Relaxed structures from a DFT study of interstitial O near the interface of SiO2 on Si3N4

They can include metastable forms and reference structures, such as a clean host or a free molecule. Learned potentials proposed many of the starting structures, and made any amorphous part.

A periodic cell (H22N162O151Si194, charge -2), relaxed in HSE06:
529
Lattice="11.3 11.3 0 -11.3 11.3 0 0.0291 0.0511 25.4063" pbc="T T T"
Si 1.046 19.236 -0.002
O 6.31 10.141 0.137
O -4.996 10.152 0.138
Si -4.434 8.63 0.244
O -2.275 5.906 0.345
N 1.809 6.49 0.342
Si 6.872 8.623 0.254
Si -8.085 9.729 0.317
Si 3.229 9.731 0.306
O -0.815 10.599 0.338
O 10.509 10.583 0.318
N -0.574 7.88 0.417
O -2.292 17.212 0.375
N 1.795 17.771 0.367
N -0.58 19.165 0.448
Si -1.649 2.264 0.686
Si -1.667 13.56 0.714
O 5.003 5.918 0.79
N -7.104 8.373 0.813
N 4.2 8.368 0.816
O 5 17.224 0.789
O -0.201 2.963 0.938
N 1.683 9.28 0.864
O -0.216 14.257 0.946
N 1.68 20.563 0.891
Si 1.163 2.034 1.061
N -7.52 11.147 1.089
N 3.79 11.148 1.077
Si 1.153 13.333 1.072
Si -5.162 16.099 1.092
Si 6.134 16.104 1.085
N -2.981 3.112 1.274
Si 3.487 3.844 1.326
Si -5.789 10.914 1.287
Si 5.519 10.916 1.28
N -3 14.405 1.307
Si 3.486 15.137 1.338
Si -1.281 6.633 1.397
Si -1.29 17.918 1.437
N -5.03 12.342 1.623
N 6.279 12.345 1.601
O 2.562 13.847 1.676
O -8.731 13.851 1.67
N -6.205 14.817 1.724
N 5.099 14.82 1.721
N -4.673 7.968 1.822
N 6.634 7.962 1.837
N -2.036 12.182 1.846
N 9.273 12.181 1.801
Si -0.677 11.138 1.899
Si 10.629 11.137 1.878
N -0.078 5.535 1.985
Si 1.541 6.157 1.967
N -0.095 16.808 2.021
Si 1.526 17.432 1.992
Si -3.526 12.906 2.089
Si 7.786 12.912 2.054
N 0.688 0.888 2.204
N 0.676 12.191 2.219
N 2.72 4.973 2.332
N 2.718 16.263 2.348
N -4.172 5.296 2.416
Si -6.263 8.419 2.38
Si 5.041 8.423 2.383
N -4.185 16.586 2.438
Si 1.321 9.21 2.57
Si 1.307 20.49 2.591
Si -5.784 13.46 2.727
Si 5.531 13.458 2.72
Si -3.243 3.908 2.791
N -6.092 10.06 2.799
N 5.213 10.063 2.791
Si -3.262 15.199 2.824
N -0.313 21.08 2.847
N -2.14 7.153 2.864
H -1.016 9.053 2.925
N -0.306 9.774 2.853
Si -7.543 11.023 2.888
Si 3.766 11.034 2.882
N -2.148 18.404 2.922
Si -3.895 6.935 2.954
Si -3.904 18.224 2.975
H -1.03 20.376 2.98
N 1.502 7.561 3.071
N 1.473 18.841 3.101
Si -0.303 4.648 3.44
N -4.231 13.851 3.418
N 7.094 13.857 3.38
H 3.617 6.913 3.474
N -8.909 10.183 3.513
N 2.389 10.202 3.496
Si -0.318 15.914 3.477
H 3.615 18.198 3.473
N -6.994 12.568 3.631
N 4.319 12.57 3.617
N 0.878 3.431 3.727
N -1.786 3.891 3.711
N -6.898 7.49 3.685
N 4.415 7.488 3.689
N 0.879 14.719 3.739
Si 0.704 1.696 3.826
Si 2.382 4.243 3.844
Si 0.721 12.989 3.845
N -1.807 15.14 3.752
Si 2.388 15.524 3.859
H -1.561 13.154 4.13
H -1.563 1.915 4.161
N -0.837 1.264 4.422
Si -1.626 6.779 4.504
N -0.817 12.568 4.47
N -0.13 6.035 4.612
N -4.483 7.418 4.562
N 6.822 7.366 4.592
Si -1.651 18.004 4.568
N 2.416 5.668 4.724
Si 1.359 6.935 4.725
N 2.412 16.943 4.747
N -0.141 17.285 4.658
Si 1.348 18.197 4.753
N -9.344 12.433 4.893
N 1.979 12.439 4.891
N 3.425 3.52 4.987
N -2.846 5.63 5.041
N 3.452 14.809 4.98
Si -9.406 10.706 5.106
Si 1.919 10.717 5.111
Si 3.552 13.145 5.127
Si -7.786 13.158 5.106
H 7.52 13.817 5.113
N -2.876 16.836 5.124
Si -6.059 7.209 5.161
Si 5.237 7.2 5.172
H -3.898 13.762 5.203
Si -2.227 4.123 5.434
Si -2.272 15.308 5.476
N 0.359 10.418 5.713
Si 10.27 11.559 5.739
N 0.332 21.679 5.655
N -2.026 7.828 5.819
Si -0.981 11.611 5.823
Si -3.506 6.892 5.897
N 8.133 14.123 5.872
Si -3.525 18.132 5.946
N -2.04 19.04 5.887
Si 3.297 4.982 5.961
N 4.856 5.653 6.022
H 5.604 10.648 6.013
N -3.254 14.004 5.963
Si 3.335 16.257 5.964
N 4.875 16.975 5.999
N 1.86 7.695 6.216
N -8.239 10.116 6.246
N 3.1 10.14 6.211
N 8.931 10.617 6.204
N 1.872 18.952 6.243
N -2.371 10.709 6.292
H -0.483 5.166 6.45
H -5.763 10.667 6.42
H -0.432 16.259 6.38
N -6.238 8.277 6.555
N 5.056 8.26 6.555
N -1.142 4.438 6.68
N -7.146 12.82 6.681
N 4.208 12.784 6.662
N -1.118 15.571 6.663
Si -7.946 8.495 6.821
Si 3.359 8.543 6.815
Si 4.478 11.086 6.83
Si -1.993 9.108 6.9
Si -2.049 20.378 6.91
Si -7.038 11.116 6.97
N -0.598 0.818 7.274
N 2.258 5.146 7.36
N -4.289 6.556 7.362
Si 0.391 10.642 7.432
N -0.527 12.143 7.354
Si 7.475 13.767 7.408
N 2.341 16.392 7.393
Si 5.81 16.539 7.405
Si -5.529 16.559 7.441
N -4.322 17.837 7.41
Si 0.321 21.913 7.367
N 6.828 12.23 7.49
Si -3.858 13.783 7.55
Si 7.876 10.96 7.616
N -5.266 14.827 7.645
N 6.073 14.842 7.563
Si 1.825 6.774 7.733
N -3.613 9.161 7.717
N 7.643 9.176 7.692
Si -3.345 10.895 7.746
Si -4.968 8.12 7.842
Si 1.874 18.017 7.764
Si 6.306 8.138 7.859
N -4.54 12.165 7.916
N -0.542 9.282 7.957
N -0.568 20.565 7.957
N -9.71 11.495 8.131
Si 4.781 13.737 8.126
Si -6.655 13.837 8.088
Si -1.086 3.813 8.238
N 0.542 3.141 8.255
N 3.173 7.644 8.315
N 1.632 11.485 8.298
N 0.598 14.432 8.302
Si -1.028 15.059 8.258
N 3.196 18.942 8.341
Si 0.469 1.474 8.388
N -2.383 2.726 8.446
N 4.312 10.57 8.462
Si 0.526 12.775 8.509
N -2.401 14.015 8.497
Si 1.913 4.043 8.618
N -7.116 10.836 8.694
Si 2.029 15.26 8.66
N 4.94 16.807 8.841
N 4.871 5.495 8.858
N 0.549 6.912 8.908
N 3.26 14.183 8.914
N -8.076 14.368 8.872
N 0.603 18.209 8.927
N 8.728 11.2 9.114
N -2.48 11.16 9.197
Si -5.673 11.665 9.237
Si 0.238 8.567 9.29
Si 2.758 10.712 9.325
Si 0.238 19.859 9.276
Si 4.288 6.977 9.448
Si -8.745 10.957 9.415
N -5.663 8.126 9.461
N 5.631 8.065 9.489
Si 9.324 12.759 9.524
Si 4.338 18.266 9.451
N -1.127 4.864 9.601
Si -1.964 12.765 9.588
N -1.04 16.117 9.603
H -6.054 16.229 9.609
H 5.281 16.196 9.574
Si 5.07 11.514 9.727
N -6.25 13.15 9.712
N 5.261 13.163 9.673
N 1.725 9.404 9.812
N 1.684 20.819 9.846
N -0.284 1.221 9.936
N -0.33 12.565 9.997
N 1.792 16.13 10.145
H -1.905 16.183 10.117
H -1.908 4.692 10.216
N 1.664 4.815 10.154
Si 0.205 5.736 10.191
Si 0.308 16.988 10.193
N -4.881 10.643 10.307
N 6.35 10.595 10.352
Si -7.789 13.584 10.408
Si 3.476 13.404 10.521
Si 7.908 11.226 10.599
N 3.535 11.612 10.573
Si -3.301 11.185 10.683
N -8.941 12.277 10.654
Si -5.444 9.12 10.84
N -0.406 8.727 10.879
Si 5.888 9.047 10.872
N 8.383 12.902 10.943
N -0.389 19.921 10.873
N 3.82 6.475 11.039
H -2.522 7.103 11.027
N -2.965 12.89 10.97
N 3.92 17.759 11.046
H -2.483 18.261 11.041
O 1.818 13.306 11.202
Si 0.593 0.821 11.331
Si 2.871 5.021 11.343
Si 3.005 16.251 11.347
Si 1.164 9.302 11.42
Si 1.17 20.469 11.443
Si 0.502 12.423 11.46
Si -1.342 7.59 11.75
N -7.692 14.772 11.707
N 3.829 14.768 11.698
N -0.162 6.288 11.818
N -0.097 17.501 11.829
Si -1.305 18.774 11.754
O 7.077 8.679 11.943
O -4.262 8.753 11.931
N -6.834 9.14 11.917
N 4.505 9.096 11.95
N 8.658 10.754 12.136
N -10.39 10.638 12.245
N 0.968 10.823 12.163
Si -7.525 7.597 12.315
Si 3.724 7.619 12.326
N -2.652 10.8 12.252
N 2.01 8.076 12.403
Si 9.045 12.444 12.423
N 2.049 19.286 12.393
Si -2.343 12.525 12.503
N -0.546 1.562 12.56
N -0.688 12.997 12.658
O 2.18 5.451 12.767
O 2.286 16.692 12.765
Si 1.116 6.672 12.908
Si 1.185 17.866 12.915
Si 7.441 9.93 12.963
Si -3.897 9.952 13.008
N -5.262 11.054 13.046
O -5.728 16.01 12.95
O 5.678 16.025 12.996
N 6.083 11.046 13.05
Si -6.838 14.833 13.245
N -1.699 8.209 13.314
Si -6.722 10.21 13.311
Si 4.605 10.223 13.3
Si 4.571 14.826 13.253
N -1.68 19.404 13.304
H -1.125 9.02 13.517
O -8.08 11.072 13.51
H -1.102 20.21 13.512
O 3.251 11.074 13.562
O -6.012 13.509 13.6
Si 1.659 10.818 13.721
O 8.052 12.903 13.651
O -3.378 12.99 13.685
O 5.431 13.54 13.679
N -6.63 7.039 13.773
N 4.604 7.011 13.778
Si -9.646 10.71 13.767
Si -5.264 5.966 13.946
O -3.827 6.772 13.917
Si -5.332 17.244 13.924
O -3.882 18.03 13.904
Si -4.885 12.445 13.966
Si 6.524 12.424 13.964
Si 0.078 1.854 14.097
O 1.141 3.063 14.175
Si 0.04 13.272 14.151
O 1.094 14.484 14.249
O 0.787 6.931 14.49
Si -2.884 7.974 14.522
O 0.905 11.963 14.545
O 0.851 18.137 14.498
Si -2.896 19.216 14.49
O 3.539 3.757 14.606
N 7.6 9.432 14.621
O 1.339 9.512 14.62
O -10.402 11.847 14.595
O 3.586 15.03 14.603
N -3.752 9.46 14.659
O 1.448 20.701 14.665
N -6.477 9.538 14.907
N 4.878 9.53 14.888
O -1.067 2.135 15.181
Si 4.483 7.926 15.236
Si -6.795 7.909 15.25
O -1.097 13.498 15.256
O -5.134 16.45 15.337
Si 2.192 3.286 15.396
O -5.069 5.194 15.371
Si 1.457 8.111 15.398
Si 2.228 14.621 15.409
Si 1.511 19.294 15.437
O -4.972 11.836 15.483
O 6.44 11.809 15.481
Si -5.046 10.194 15.63
Si 6.313 10.173 15.604
O 2.981 7.747 15.777
O 3.032 18.929 15.823
O -2.201 19.025 15.94
O -2.184 7.797 15.968
O -8.913 13.176 16.233
O 2.399 13.194 16.23
O 1.484 4.362 16.434
O -5.7 7.417 16.37
O 5.553 7.379 16.357
O 1.542 15.683 16.497
Si -5.012 17.269 16.718
Si -1.076 1.98 16.776
O -0.823 5.813 16.84
Si -4.97 6.007 16.751
Si -1.056 13.287 16.841
O -0.838 17.053 16.848
O 0.776 8.291 16.851
O 0.814 19.513 16.876
Si -2.003 6.833 17.246
O 6.182 9.949 17.229
O -5.147 9.971 17.249
O -2.542 12.836 17.213
O 8.743 12.833 17.163
Si -2.031 18.072 17.226
O 0.071 0.968 17.274
O 0.09 12.244 17.265
O -3.519 17.41 17.342
Si 0.176 4.666 17.38
O -3.485 6.168 17.384
Si -9.624 12.189 17.358
Si 1.698 12.204 17.351
Si 0.212 15.963 17.421
O -0.761 3.37 17.498
O -9.352 10.565 17.474
O 1.984 10.584 17.47
O -0.683 14.641 17.603
O -5.854 16.416 17.76
O 5.486 16.443 17.782
Si 1.218 9.268 18.075
Si 1.211 20.532 18.084
O -6.614 14.077 18.388
O 4.702 14.094 18.389
Si 7.978 13.078 18.549
Si -5.463 10.767 18.626
Si 5.847 10.758 18.595
Si -3.333 13.089 18.58
O 7.29 14.545 18.607
O -4.028 14.551 18.608
O -1.662 18.803 18.644
O -1.617 7.546 18.665
O 4.395 11.46 18.746
O -4.471 12.003 18.739
O 6.842 11.992 18.716
O -9.036 12.855 18.718
O 2.279 12.87 18.715
Si -5.506 15.203 18.746
O -0.212 20.976 18.727
O -0.185 9.729 18.752
O -6.922 11.448 18.776
Si 5.818 15.21 18.751
O 0.572 5.067 18.88
O 0.581 16.429 18.911
Si -7.478 12.929 19.133
Si 3.839 12.937 19.123
O 2.093 8.393 19.159
O 2.091 19.693 19.191
Si -1.332 20.129 19.535
Si -1.302 8.874 19.554
O -2.264 12.811 19.748
O 9.056 12.783 19.709
O -2.723 9.599 19.792
O 8.558 9.57 19.773
O -5.253 9.834 19.942
O 6.034 9.83 19.92
O 3.835 6.57 20.21
O -5.566 15.919 20.186
O 5.752 15.914 20.198
O 3.839 17.864 20.214
Si 0.728 4.965 20.478
Si 2.496 7.474 20.453
Si 0.734 16.276 20.506
Si 2.505 18.77 20.48
O 1.834 3.81 20.713
O -7.394 13.402 20.674
O 3.911 13.399 20.67
O 1.832 15.108 20.72
Si 7.364 9.834 20.849
O 1.306 6.438 20.887
Si -3.921 9.845 20.869
O 1.321 17.739 20.94
O -0.709 20.029 21.045
Si 4.833 5.616 21.083
O -0.68 8.766 21.061
Si 4.838 16.909 21.086
Si 8.969 12.274 21.241
O -0.652 4.54 21.274
Si -2.335 12.296 21.276
O -0.648 15.848 21.297
Si 3.124 3.244 21.504
O -3.632 11.322 21.524
O 7.662 11.315 21.491
Si 3.124 14.536 21.504
O 10.231 11.34 21.613
O -1.056 11.377 21.627
O 2.856 8.463 21.696
O 2.873 19.753 21.725
O 3.981 4.544 21.955
O -5.514 6.533 21.984
O 5.791 6.53 21.982
O -4.029 8.704 22.011
O 7.26 8.703 22.004
O 8.97 13.693 22.028
O 3.984 15.836 21.954
Si -0.451 9.974 22.149
O -2.341 13.711 22.066
Si -0.473 21.233 22.137
Si -1.261 3.548 22.448
O 1.125 10.279 22.379
O 1.104 21.54 22.366
Si -1.256 14.858 22.474
O -8.645 13.768 22.813
O 2.654 13.762 22.815
Si -4.493 7.4 22.879
Si 6.808 7.399 22.881
O -0.011 2.695 22.99
Si -9.122 9.195 22.974
Si 2.191 9.208 22.959
O -0.012 13.991 23.003
O -3.214 6.484 23.273
O -3.211 17.783 23.281
O -1.165 9.48 23.504
O -1.174 20.737 23.5
Si 1.405 2.951 23.684
O -1.983 4.328 23.67
O 1.454 4.629 23.749
Si 1.408 14.246 23.692
O -1.962 15.642 23.702
O 1.277 8.148 23.782
O 1.453 15.923 23.758
O 1.272 19.438 23.809
O 3.684 6.547 24.008
O 3.669 17.848 24.019
O -8.094 9.828 24.068
O 3.232 9.815 24.054
Si -2.968 5.363 24.433
N -5.193 7.791 24.391
N 6.116 7.783 24.398
Si -2.964 16.671 24.451
Si 2.544 5.513 24.584
Si 2.537 16.807 24.601
H -1.73 1.839 24.716
H -1.766 13.13 24.747
O 1.503 1.894 24.905
O 1.499 13.193 24.916
O -4.378 4.772 25.016
O -4.371 16.066 25.026
Si -6.595 7.169 25.141
Si 4.709 7.166 25.143
Si -1.343 9.281 25.094
Si -1.337 20.561 25.097
O 3.353 4.242 25.183
O 3.351 15.539 25.194
O -2.861 8.886 25.342
Si 1.081 8.004 25.377
O 8.444 8.882 25.359
